Relaxed point defects in Sb3O4F7 (P21/m)

Each is one defect in a periodic cell, named by the atoms that it adds and removes. Nearby atoms may have rearranged, and its site needn't be the most stable one. Unless it was free, the lattice is the bulk crystal's, which may come from another functional.

One F vacancy (F55O32Sb24, charge +1), loosely relaxed in r2SCAN+rVV10:
111
Lattice="2.4086 7.8293 -6.3021 2.4086 -7.8293 -6.3021 -11.9765 0 -6.3052" pbc="T T T"
O -6.172 -0.992 -17.195
Sb -6.443 0.978 -16.783
F -4.971 0.975 -15.654
F -7.591 -2.976 -15.283
F -7.607 0.98 -15.306
F -3.129 -0.976 -14.763
F -6.225 -0.998 -14.079
F -6.22 2.951 -14.077
O -8.822 -4.973 -13.666
Sb -1.616 -0.981 -13.684
O -8.927 -0.77 -13.528
O -8.922 2.724 -13.533
O -1.912 -2.936 -13.265
O -1.887 0.978 -13.27
F -4.601 -2.942 -12.779
F -4.596 0.976 -12.827
F -4.603 4.903 -12.776
Sb 2.494 0.98 -12.687
Sb -7.297 -4.897 -12.551
Sb -7.286 -0.983 -12.55
Sb -7.285 2.937 -12.55
F -0.158 -1.002 -12.5
O -7.625 -2.93 -12.168
O -7.622 4.885 -12.168
O -7.542 -6.852 -12.093
O -7.476 0.977 -12.063
O -2.862 -0.974 -12.017
O -2.865 2.931 -12.02
O 4.09 0.982 -11.691
Sb -3.154 -2.926 -11.589
Sb -3.16 0.979 -11.618
Sb -3.154 4.883 -11.589
F -5.797 -1.024 -11.422
F -5.795 2.977 -11.423
F -5.882 -4.855 -11.328
F -5.882 6.81 -11.328
F 1.379 -2.957 -11.236
F 1.403 0.979 -11.175
O -8.578 -4.883 -10.892
O -8.423 -0.972 -10.8
O -8.421 2.927 -10.799
Sb -8.842 -2.93 -10.468
F -1.635 -2.915 -10.516
F -1.65 0.982 -10.523
Sb -8.84 4.885 -10.468
F -1.634 4.867 -10.518
Sb -8.616 0.978 -10.343
F -4.324 0.976 -10.167
F -4.321 -6.851 -10.103
F -4.274 -2.88 -10.1
F -4.272 4.833 -10.098
F 2.883 -1.037 -10.006
F 2.88 2.994 -10.007
F 0.229 -1.024 -9.666
F 0.228 2.984 -9.665
F 0.112 -4.835 -9.533
F -7.346 -2.992 -9.373
F -7.344 4.947 -9.373
F -7.096 0.977 -9.293
F -9.998 -2.9 -8.978
F -2.878 -4.878 -8.851
F -2.825 -0.83 -8.754
F -9.736 0.978 -8.842
F -2.823 2.782 -8.752
F -2.875 6.833 -8.85
F -5.54 -4.897 -8.462
Sb 1.633 -4.913 -8.469
F -5.512 -0.987 -8.467
Sb 1.703 -1.022 -8.544
F -5.509 2.943 -8.473
Sb 1.703 2.981 -8.544
O 1.305 0.979 -8.212
O 1.4 -2.936 -8.066
O 1.401 4.894 -8.065
F -8.522 -1.037 -7.688
F -8.521 2.991 -7.686
F -1.3 -2.896 -7.626
F -1.299 4.854 -7.623
F -1.378 -6.85 -7.544
Sb -4.026 -4.892 -7.383
O -11.232 -0.9 -7.36
Sb -4.036 -0.979 -7.341
Sb -4.037 2.935 -7.342
O -4.321 -2.937 -6.964
O 0.352 -0.921 -6.93
O -4.314 0.978 -6.913
O 0.353 2.879 -6.929
O 0.397 -4.873 -6.79
O 0.399 6.831 -6.787
Sb 0.111 -2.917 -6.404
F -7.019 0.976 -6.45
Sb 0.482 0.98 -6.377
Sb 0.114 4.874 -6.402
Sb -9.704 -0.979 -6.25
F -2.568 -4.872 -6.201
F -2.593 -1.012 -6.148
F -2.596 2.968 -6.145
O -5.289 -0.983 -5.681
O -5.292 2.94 -5.685
F -1.132 0.98 -5.495
O 1.653 -2.72 -5.33
Sb -5.57 0.979 -5.258
O 1.659 4.667 -5.335
O 1.707 0.978 -5.018
F -1.034 -2.915 -4.938
F -4.065 0.979 -4.164
F 0.286 -0.843 -3.708
F 0.284 2.791 -3.71
F -2.297 -1.034 -3.23
Sb -0.776 -0.96 -2.166
O -1.157 0.979 -1.803

One F vacancy (F55O32Sb24, charge -1), loosely relaxed in r2SCAN+rVV10:
111
Lattice="2.4086 7.8293 -6.3021 2.4086 -7.8293 -6.3021 -11.9765 0 -6.3052" pbc="T T T"
O -6.077 -0.969 -17.123
Sb -6.409 0.978 -16.742
F -4.903 0.977 -15.644
F -7.566 -2.964 -15.259
F -7.525 0.978 -15.231
F -3.088 -1.002 -14.727
F -6.159 -0.998 -13.989
F -6.158 2.95 -13.988
O -8.824 -4.876 -13.585
O -8.865 -1.027 -13.563
Sb -1.576 -0.981 -13.644
O -8.865 2.983 -13.563
O -1.894 0.977 -13.258
O -1.846 -2.942 -13.232
F -4.554 -2.947 -12.794
F -4.579 0.976 -12.775
F -4.553 4.902 -12.795
Sb 2.543 0.979 -12.694
Sb -7.269 -4.893 -12.516
Sb -7.305 -0.971 -12.512
Sb -7.304 2.926 -12.512
F -0.157 -0.946 -12.427
O -7.535 -6.852 -12.095
O -7.528 -2.947 -12.08
O -7.554 0.978 -12.104
O -7.527 4.901 -12.081
O -2.845 -0.985 -11.988
O -2.845 2.941 -11.99
Sb -3.127 -2.944 -11.586
Sb -3.136 0.978 -11.586
O 4.095 0.978 -11.615
Sb -3.126 4.899 -11.587
F -5.814 -0.986 -11.363
F -5.814 2.941 -11.361
F -5.798 -4.909 -11.346
F -5.799 6.863 -11.348
F 1.397 -2.92 -11.215
F 1.383 0.98 -11.238
O -8.485 -4.905 -10.82
O -8.495 -1.001 -10.813
O -8.494 2.957 -10.812
F -1.623 -2.957 -10.494
F -1.618 0.98 -10.52
Sb -8.831 4.898 -10.45
F -1.624 4.912 -10.493
Sb -8.831 -2.941 -10.449
Sb -8.888 0.979 -10.434
F -4.271 -6.855 -10.133
F -4.283 -2.967 -10.126
F -4.26 0.976 -10.099
F -4.282 4.924 -10.126
F 2.753 -0.926 -9.894
F 2.753 2.88 -9.893
F 0.204 -4.975 -9.6
F 0.144 -0.991 -9.571
F 0.145 2.948 -9.573
F -7.347 0.978 -9.379
F -7.341 -2.969 -9.329
F -7.341 4.924 -9.33
F -9.975 -2.911 -8.957
F -2.853 -4.922 -8.822
F -2.84 -1.067 -8.84
F -9.915 0.978 -8.839
F -2.842 3.025 -8.841
F -2.85 6.878 -8.819
Sb 1.68 -4.887 -8.458
F -5.497 -4.874 -8.427
F -5.478 -0.982 -8.435
Sb 1.597 -0.924 -8.401
F -5.478 2.937 -8.435
Sb 1.596 2.881 -8.4
O 1.327 -2.954 -8.11
O 1.323 4.911 -8.112
O 1.237 0.978 -7.975
F -8.519 -1.006 -7.677
F -1.462 0.98 -7.735
F -8.519 2.96 -7.675
F -1.324 -6.849 -7.58
F -1.379 -3.011 -7.548
F -1.381 4.968 -7.547
Sb -3.96 -0.976 -7.359
Sb -3.961 2.932 -7.358
Sb -3.985 -4.894 -7.344
O -11.233 -0.999 -7.283
O -4.278 0.978 -6.964
O -4.254 -2.932 -6.93
O 0.386 -4.906 -6.827
O 0.34 -1.037 -6.812
O 0.339 2.994 -6.811
O 0.384 6.863 -6.826
F -6.977 0.977 -6.502
Sb 0.119 -2.945 -6.402
Sb 0.117 4.902 -6.401
Sb -9.678 -0.983 -6.216
Sb -0.217 0.979 -6.192
F -2.565 -4.927 -6.129
F -2.531 -0.937 -6.14
F -2.532 2.895 -6.14
O -5.232 -0.974 -5.7
O -5.234 2.93 -5.7
O 1.675 -3.006 -5.319
Sb -5.54 0.978 -5.304
O 1.625 0.98 -5.256
O 1.677 4.961 -5.323
F -1.012 -2.951 -4.915
F -4.023 0.979 -4.225
F 0.37 -0.889 -3.679
F 0.374 2.842 -3.679
F -2.205 -0.892 -3.3
Sb -0.731 -0.987 -2.155
O -1.03 0.978 -1.762

One O vacancy (F56O31Sb24, charge +2), relaxed in r2SCAN+rVV10:
111
Lattice="2.4086 7.8293 -6.3021 2.4086 -7.8293 -6.3021 -11.9765 0 -6.3052" pbc="T T T"
O -6.182 -1.006 -17.097
Sb -6.464 0.979 -16.686
F -4.99 0.976 -15.558
F -7.569 -3.017 -15.161
F -7.62 0.981 -15.203
F -3.035 -1.069 -14.792
F -6.24 -1.03 -14.066
F -6.228 2.981 -14.058
Sb -1.537 -0.986 -13.695
O -8.857 -5.098 -13.567
O -8.949 -0.65 -13.422
O -1.901 0.979 -13.353
O -8.943 2.605 -13.432
F -4.494 -2.988 -12.849
F -4.623 0.977 -12.805
Sb 2.478 0.978 -12.609
Sb -7.333 -4.913 -12.476
Sb -7.299 -1.01 -12.538
Sb -7.299 2.967 -12.538
F -0.135 -0.957 -12.448
O -7.703 -2.927 -12.139
O -2.833 -0.982 -12.061
O -2.838 2.941 -12.065
O -7.705 4.884 -12.14
O -7.529 -6.852 -11.953
O -7.356 0.979 -11.971
Sb -3.124 0.98 -11.68
Sb -3.086 -2.932 -11.61
O 4.071 0.979 -11.594
Sb -3.085 4.891 -11.609
F -5.811 -1.077 -11.406
F -5.816 3.036 -11.397
F -5.875 -4.786 -11.325
F -5.878 6.74 -11.326
F 1.307 -2.981 -11.183
F 1.398 0.98 -11.09
O -8.589 -4.868 -10.795
O -8.436 -0.905 -10.757
O -8.442 2.861 -10.761
F -1.572 0.982 -10.654
F -1.602 -2.913 -10.494
F -1.6 4.866 -10.496
Sb -8.88 -2.922 -10.391
Sb -8.883 4.879 -10.393
F -4.274 -2.989 -10.182
Sb -8.266 0.979 -10.192
F -4.23 0.978 -10.171
F -4.272 4.947 -10.18
F -4.126 -6.855 -10.05
F 2.856 -1.06 -9.859
F 2.852 3.02 -9.865
F 0.197 -1.078 -9.545
F 0.197 3.029 -9.546
F 0.094 -4.788 -9.449
F -9.922 0.98 -9.366
F -7.348 -2.906 -9.349
F -7.351 4.859 -9.35
F -6.921 0.979 -8.959
F -9.972 -2.866 -8.855
F -2.915 -1.099 -8.917
F -2.914 3.055 -8.917
F -2.766 -4.869 -8.832
F -2.761 6.824 -8.828
F -5.447 -4.804 -8.493
F -5.544 -1.099 -8.465
F -5.543 3.057 -8.467
Sb 1.607 -4.9 -8.377
Sb 1.663 -0.984 -8.407
Sb 1.664 2.938 -8.41
F -1.672 0.979 -8.191
O 1.147 0.977 -8.17
O 1.423 -2.912 -7.911
O 1.419 4.867 -7.917
F -8.62 -0.831 -7.673
F -8.615 2.78 -7.669
F -1.317 -2.898 -7.559
F -1.321 4.852 -7.56
F -1.387 -6.849 -7.479
Sb -3.949 -4.887 -7.396
Sb -4.014 -0.983 -7.419
Sb -4.014 2.94 -7.419
O -11.27 -0.775 -7.263
O -4.381 0.979 -7.078
O -4.168 -2.914 -6.922
Sb -0.416 0.977 -6.854
O -4.167 4.871 -6.92
O 0.293 -0.887 -6.813
O 0.295 2.841 -6.813
O 0.38 -4.864 -6.693
O 0.378 6.82 -6.697
F -6.902 -2.877 -6.547
F -2.427 -0.686 -6.362
F -2.429 2.643 -6.36
Sb 0.076 -2.909 -6.312
F -7.013 0.976 -6.327
Sb 0.075 4.863 -6.316
Sb -9.744 -0.961 -6.175
F -2.547 -4.917 -6.149
O -5.151 -0.969 -5.702
O -5.156 2.927 -5.704
Sb -5.467 0.98 -5.274
O 1.604 -2.676 -5.211
O 1.606 4.635 -5.22
F -0.741 0.978 -5.037
F -1.104 -2.889 -4.88
F -3.878 0.983 -4.305
F 0.292 -0.949 -3.591
F 0.291 2.904 -3.591
F -2.316 -1.081 -3.149
Sb -0.803 -0.975 -2.077
O -1.21 0.978 -1.744

One O vacancy (F56O31Sb24, charge +1, atomic moments summing to 0.8 μB), loosely relaxed in r2SCAN+rVV10:
111
Lattice="2.4086 7.8293 -6.3021 2.4086 -7.8293 -6.3021 -11.9765 0 -6.3052" pbc="T T T"
O -6.158 -0.994 -17.101
Sb -6.453 0.981 -16.697
F -4.977 0.981 -15.564
F -7.549 -2.98 -15.151
F -7.605 0.981 -15.21
F -3.045 -1.045 -14.783
F -6.189 -1.006 -14.047
F -6.18 2.966 -14.04
Sb -1.547 -0.984 -13.685
O -8.845 -5.057 -13.585
O -8.924 -0.71 -13.445
O -8.92 2.67 -13.448
O -1.894 0.978 -13.322
O -1.795 -2.949 -13.231
F -4.512 -2.979 -12.837
F -4.609 0.977 -12.784
Sb 2.489 0.978 -12.633
Sb -7.319 -4.906 -12.487
Sb -7.275 -1.003 -12.531
Sb -7.274 2.965 -12.53
F -0.144 -0.956 -12.445
O -7.654 -2.928 -12.13
O -7.656 4.89 -12.129
O -7.527 -6.849 -11.981
O -2.838 -0.98 -12.043
O -7.367 0.981 -11.968
O -2.844 2.937 -12.048
Sb -3.099 -2.93 -11.605
Sb -3.12 0.98 -11.648
O 4.08 0.977 -11.607
Sb -3.104 4.889 -11.605
F -5.79 -1.068 -11.38
F -5.793 3.031 -11.372
F -5.855 -4.805 -11.332
F -5.858 6.769 -11.331
F 1.304 -2.951 -11.192
F 1.392 0.981 -11.122
O -8.566 -4.875 -10.801
O -8.426 -0.919 -10.748
O -8.431 2.88 -10.75
F -1.58 0.979 -10.608
F -1.609 -2.919 -10.498
F -1.61 4.868 -10.505
Sb -8.864 -2.928 -10.39
Sb -8.866 4.89 -10.391
F -4.271 -2.998 -10.164
Sb -8.303 0.981 -10.175
F -4.272 4.955 -10.161
F -4.145 -6.854 -10.058
F -4.223 0.981 -10.137
F 2.847 -1.047 -9.89
F 2.845 3.009 -9.892
F 0.18 -1.068 -9.55
F 0.101 -4.814 -9.476
F 0.178 3.022 -9.545
F -7.329 -2.93 -9.344
F -9.964 0.979 -9.309
F -7.332 4.887 -9.343
F -6.921 0.979 -8.97
F -2.923 -1.105 -8.91
F -2.92 3.058 -8.909
F -2.787 -4.882 -8.83
F -9.955 -2.896 -8.848
F -2.784 6.83 -8.828
F -5.457 -4.832 -8.484
F -5.551 -1.101 -8.462
F -5.55 3.057 -8.462
Sb 1.621 -4.897 -8.406
Sb 1.664 -0.985 -8.425
Sb 1.665 2.94 -8.424
O 1.17 0.977 -8.166
F -1.713 0.975 -8.092
O 1.409 -2.923 -7.957
O 1.406 4.877 -7.957
F -8.594 -0.833 -7.678
F -8.592 2.79 -7.678
F -1.336 -2.924 -7.564
F -1.339 4.871 -7.564
F -1.388 -6.852 -7.497
Sb -3.959 -4.891 -7.386
Sb -4.024 -0.988 -7.412
Sb -4.022 2.942 -7.413
O -11.259 -0.818 -7.282
O -4.383 0.978 -7.067
O -4.208 -2.925 -6.931
O 0.297 -0.921 -6.818
Sb -0.388 0.977 -6.789
O 0.299 2.874 -6.815
O 0.377 -4.877 -6.729
O 0.372 6.831 -6.732
F -6.927 -2.89 -6.532
Sb 0.079 -2.922 -6.329
F -2.479 -0.762 -6.321
F -7.024 0.982 -6.349
F -2.479 2.713 -6.319
Sb 0.077 4.876 -6.329
Sb -9.731 -0.964 -6.186
F -2.556 -4.918 -6.147
O -5.184 -0.973 -5.706
O -5.184 2.93 -5.707
Sb -5.488 0.98 -5.285
O 1.629 -2.754 -5.238
O 1.628 4.717 -5.24
F -0.85 0.975 -4.97
F -1.104 -2.925 -4.89
F -3.909 0.976 -4.303
F 0.31 -0.982 -3.625
F 0.307 2.935 -3.625
F -2.307 -1.072 -3.18
Sb -0.79 -0.981 -2.107
O -1.182 0.976 -1.761

One Sb vacancy (F56O32Sb23, charge -5), loosely relaxed in r2SCAN+rVV10:
111
Lattice="2.4086 7.8293 -6.3021 2.4086 -7.8293 -6.3021 -11.9765 0 -6.3052" pbc="T T T"
O -6.115 -1.02 -17.114
Sb -6.635 1.005 -16.761
F -5.059 0.963 -15.733
F -7.263 -3.149 -15.1
F -7.559 0.983 -15.075
F -2.871 -0.847 -14.75
F -0.009 0.515 -14.385
F -6.16 -0.998 -14.056
F -6.115 2.974 -14.007
Sb -1.262 -0.8 -13.788
O -8.935 -0.9 -13.592
O -8.847 2.982 -13.572
O -8.841 -4.627 -13.542
O -1.834 -2.862 -13.268
O -2.009 1.053 -13.243
F -4.556 -2.901 -12.863
F -4.663 0.99 -12.854
Sb -7.345 -0.965 -12.606
Sb -7.321 -4.907 -12.508
Sb -7.284 2.954 -12.547
F -0.18 -0.986 -12.282
O -7.552 -6.845 -12.132
O -7.494 -2.891 -12.098
O -7.553 0.996 -12.134
O -2.921 2.977 -12.054
O -7.447 4.879 -12.054
O -2.837 -0.91 -12.031
Sb -3.103 -2.815 -11.683
Sb -3.222 0.988 -11.656
O 4.025 1.058 -11.675
Sb -3.164 4.914 -11.643
F -5.841 -0.92 -11.458
F -5.815 -4.872 -11.356
F -5.759 2.884 -11.437
F -5.83 6.879 -11.347
F 1.352 -2.991 -11.231
O -8.495 -0.937 -10.863
O -8.441 -4.829 -10.78
O -8.352 2.917 -10.763
F -1.625 4.817 -10.601
Sb -8.831 -2.908 -10.486
F -1.649 -2.93 -10.525
F -1.743 1.076 -10.521
Sb -8.79 0.992 -10.441
Sb -8.774 4.88 -10.427
F -4.413 4.753 -10.281
F -4.238 -6.84 -10.156
F -4.268 -2.829 -10.218
F -4.35 0.99 -10.167
F 2.014 0.395 -10.086
F 2.767 2.999 -9.907
F 3.032 -1.727 -9.813
F 0.134 2.831 -9.582
F 0.086 -4.954 -9.51
F -0.011 -0.996 -9.466
F -7.306 -2.809 -9.393
F -7.238 0.921 -9.392
F -7.196 4.927 -9.403
F -2.873 -4.77 -8.854
F -9.869 -2.94 -8.923
F -9.823 0.962 -8.877
F -2.905 6.126 -8.942
F -2.84 -0.885 -8.828
F -2.836 2.949 -8.826
Sb 1.711 -0.9 -8.709
F -5.478 -4.818 -8.481
F -5.458 2.967 -8.453
F -5.456 -0.969 -8.424
Sb 1.611 2.937 -8.434
Sb 1.55 -4.945 -8.315
O 1.298 -2.832 -8.145
O 1.275 4.855 -8.101
O 1.332 1.019 -7.923
F -1.454 -2.789 -7.56
F -8.532 -0.968 -7.633
F -8.482 2.825 -7.605
F -1.381 1.007 -7.505
F -1.373 4.825 -7.473
Sb -3.983 -4.884 -7.363
O -11.232 -1.248 -7.279
Sb -3.945 -0.948 -7.335
Sb -3.959 3.033 -7.345
O -4.261 -2.907 -6.965
O -4.288 1.021 -6.991
O 0.328 -4.767 -6.807
O 0.364 -0.928 -6.793
O 0.324 2.933 -6.782
O 0.408 6.784 -6.676
F -6.952 -2.843 -6.602
Sb 0.13 -2.884 -6.477
F -6.973 0.971 -6.512
Sb 0.125 0.963 -6.338
Sb 0.166 4.914 -6.346
F -2.557 -4.96 -6.172
Sb -9.742 -0.95 -6.199
F -2.58 -0.908 -6.07
F -2.594 2.913 -6.083
O -5.239 -0.947 -5.689
O -5.276 2.993 -5.734
O 1.644 -2.784 -5.275
Sb -5.523 1.041 -5.343
O 1.754 4.578 -5.292
O 1.62 1.111 -5.156
F -1.041 -2.891 -5.007
F -1.056 0.993 -4.896
F -4.007 1.034 -4.276
F 0.205 -1.091 -3.517
F 0.285 3.072 -3.515
F -2.393 -0.888 -3.086
Sb -0.87 -0.851 -1.969
O -0.625 1.009 -1.955

One Sb vacancy (F56O32Sb23, charge -4, atomic moments summing to 0.8 μB), loosely relaxed in r2SCAN+rVV10:
111
Lattice="2.4086 7.8293 -6.3021 2.4086 -7.8293 -6.3021 -11.9765 0 -6.3052" pbc="T T T"
O -6.172 -0.978 -17.122
Sb -6.471 0.998 -16.743
F -4.926 0.976 -15.701
F -7.511 0.952 -15.17
F -7.267 -3.182 -15.07
F -2.889 -0.848 -14.742
F -0.034 0.503 -14.399
F -6.161 -0.994 -14.028
F -6.142 2.949 -14
Sb -1.274 -0.808 -13.792
O -8.9 -0.874 -13.582
O -8.838 2.947 -13.564
O -8.855 -4.672 -13.543
O -1.852 -2.864 -13.261
O -2.009 1.045 -13.222
F -4.576 -2.928 -12.829
F -4.675 0.987 -12.819
Sb -7.33 -0.96 -12.563
Sb -7.319 -4.876 -12.535
Sb -7.289 2.954 -12.519
F -0.184 -1.003 -12.293
O -7.658 -6.842 -12.142
O -7.516 -2.902 -12.08
O -7.541 0.996 -12.101
O -2.93 2.976 -12.052
O -2.857 -0.915 -12.011
O -7.471 4.893 -12.036
Sb -3.101 -2.819 -11.666
Sb -3.218 0.984 -11.635
O 3.962 1.081 -11.602
Sb -3.163 4.911 -11.647
F -5.835 -0.947 -11.413
F -5.766 2.912 -11.418
F -5.882 -4.92 -11.316
F -5.891 6.933 -11.323
F 1.379 -2.982 -11.22
O -8.522 -4.872 -10.81
O -8.486 -0.948 -10.828
O -8.362 2.93 -10.742
F -1.625 4.827 -10.604
Sb -8.861 -2.909 -10.472
F -1.644 -2.926 -10.513
F -1.741 1.077 -10.5
Sb -8.801 0.994 -10.431
Sb -8.808 4.886 -10.409
F -4.423 4.773 -10.29
F -4.276 -2.865 -10.208
F -4.356 1.005 -10.152
F -4.223 -6.852 -10.15
F 2.157 0.395 -10.096
F 2.803 3.025 -9.895
F 3.099 -1.729 -9.797
F 0.167 2.836 -9.604
F 0.081 -4.954 -9.537
F 0.081 -0.96 -9.531
F -7.33 -2.909 -9.394
F -7.263 0.932 -9.368
F -7.231 5.01 -9.401
F -9.884 -2.924 -8.899
F -9.852 0.966 -8.873
F -2.92 6.112 -8.941
F -2.878 -4.778 -8.848
F -2.862 -0.898 -8.847
F -2.857 2.965 -8.835
Sb 1.763 -0.894 -8.707
F -5.49 -4.844 -8.484
F -5.488 2.979 -8.455
Sb 1.541 -4.927 -8.354
F -5.491 -0.97 -8.443
Sb 1.622 2.95 -8.435
O 1.332 -2.827 -8.162
O 1.285 4.863 -8.107
O 1.347 1.021 -7.958
F -1.42 -2.807 -7.611
F -8.519 -0.947 -7.637
F -8.46 2.796 -7.599
F -1.363 1.007 -7.535
F -1.366 4.844 -7.482
Sb -3.997 -4.891 -7.362
Sb -3.974 -0.95 -7.358
Sb -3.981 3.035 -7.353
O -11.242 -1.221 -7.289
O -4.282 -2.91 -6.981
O -4.3 1.021 -7.003
O 0.369 -4.765 -6.808
O 0.387 -0.929 -6.823
O 0.341 2.937 -6.792
O 0.435 6.79 -6.664
F -6.973 -2.833 -6.591
Sb 0.135 -2.879 -6.506
F -6.982 0.973 -6.484
Sb 0.133 0.96 -6.367
Sb 0.164 4.918 -6.359
F -2.567 -4.939 -6.174
Sb -9.748 -0.975 -6.223
F -2.584 -0.918 -6.12
F -2.591 2.918 -6.116
O -5.247 -0.949 -5.701
O -5.272 2.987 -5.725
O 1.646 -2.781 -5.288
Sb -5.508 1.036 -5.337
O 1.765 4.594 -5.312
O 1.638 1.09 -5.187
F -1.034 -2.875 -5.035
F -1.041 0.988 -4.918
F -3.988 1.022 -4.278
F 0.198 -1.063 -3.53
F 0.301 3.043 -3.539
F -2.411 -0.871 -3.09
Sb -0.888 -0.851 -1.987
O -0.659 1.018 -1.868

One interstitial F atom (F57O32Sb24, charge -1), loosely relaxed in r2SCAN+rVV10:
113
Lattice="2.4086 7.8293 -6.3021 2.4086 -7.8293 -6.3021 -11.9765 0 -6.3052" pbc="T T T"
O -6.095 -0.968 -17.097
Sb -6.449 1.01 -16.805
F -4.95 1.05 -15.705
F -7.805 1.164 -15.526
F -7.765 -3.122 -15.437
F -3.082 -0.956 -14.607
F -6.302 -2.013 -13.932
F -6.151 3.021 -13.924
F -6.394 0.359 -13.821
O -8.836 -4.912 -13.632
Sb -1.545 -0.975 -13.559
O -8.821 2.862 -13.631
O -8.88 -0.924 -13.518
O -1.812 -2.931 -13.151
O -1.783 0.981 -13.124
F -4.466 -2.962 -12.694
Sb -7.171 -0.922 -12.665
F -4.43 1.03 -12.66
Sb 2.529 0.988 -12.739
F -4.55 4.849 -12.74
Sb -7.309 -4.829 -12.505
Sb -7.313 2.893 -12.475
F -0.077 -0.988 -12.395
O -7.538 -6.835 -12.107
O -7.587 4.888 -12.11
O -7.596 -2.91 -12.039
O -2.757 -0.976 -11.865
O -7.579 0.998 -11.913
O -2.752 2.95 -11.875
O 4.174 0.887 -11.831
Sb -3.066 -2.94 -11.478
Sb -3.125 4.902 -11.536
F -5.782 -0.979 -11.4
Sb -3.029 0.989 -11.449
F -5.832 6.835 -11.351
F -5.848 -4.876 -11.319
F -5.861 2.963 -11.28
F 1.42 -2.939 -11.22
F 1.458 0.993 -11.208
O -8.576 -4.875 -10.866
O -8.485 -0.964 -10.789
O -8.609 2.947 -10.837
Sb -8.834 -2.879 -10.452
Sb -8.867 4.888 -10.466
F -1.617 4.968 -10.451
F -1.562 -2.959 -10.393
Sb -8.865 0.95 -10.402
F -1.523 0.985 -10.367
F -4.282 -6.864 -10.082
F -4.272 4.924 -10.068
F -4.236 -2.95 -10.027
F 2.841 -0.988 -9.958
F -4.202 0.994 -9.998
F 2.706 3.075 -10.032
F 0.141 -4.849 -9.561
F 0.222 -0.984 -9.603
F 0.133 2.948 -9.535
F -7.327 4.837 -9.421
F -7.367 -2.993 -9.303
F -7.441 1.046 -9.197
F -9.992 -2.919 -8.968
F -10.056 0.98 -8.944
F -2.856 -4.912 -8.776
F -2.859 -0.986 -8.802
F -2.852 2.97 -8.783
F -2.852 6.864 -8.758
Sb 1.668 -4.884 -8.494
Sb 1.695 -0.967 -8.464
Sb 1.667 2.943 -8.474
F -5.52 -0.991 -8.436
F -5.496 2.994 -8.372
F -5.492 -4.948 -8.331
O 1.359 -2.927 -8.099
O 1.315 0.989 -8.115
O 1.33 4.898 -8.115
F -8.56 -0.989 -7.672
F -8.56 2.967 -7.661
F -1.331 -2.938 -7.601
F -1.348 1.004 -7.574
F -1.366 4.869 -7.568
F -1.389 -6.815 -7.549
Sb -3.963 -4.894 -7.277
O -11.249 -0.961 -7.325
Sb -4.02 -0.977 -7.341
Sb -3.981 2.943 -7.299
O -4.282 -2.934 -6.909
O 0.359 -0.971 -6.865
O -4.304 0.983 -6.932
O 0.325 6.86 -6.893
O 0.391 -4.884 -6.834
O 0.401 2.945 -6.809
Sb 0.122 -2.922 -6.409
F -6.987 1.013 -6.443
Sb 0.118 0.979 -6.398
Sb 0.118 4.905 -6.42
Sb -9.719 -0.979 -6.21
F -2.503 -4.849 -6.107
F -2.58 -0.963 -6.15
F -2.533 2.906 -6.114
O -5.281 -0.974 -5.685
O -5.201 2.931 -5.612
O 1.721 5.028 -5.449
O 1.656 -2.906 -5.334
O 1.659 0.949 -5.33
Sb -5.55 0.979 -5.252
F -1.064 -2.868 -4.972
F -1.059 0.937 -4.952
F -4.035 0.936 -4.173
F 0.379 -0.978 -3.692
F 0.311 2.848 -3.746
F -2.237 -0.999 -3.308
Sb -0.748 -0.972 -2.19
O -1.122 0.987 -1.862
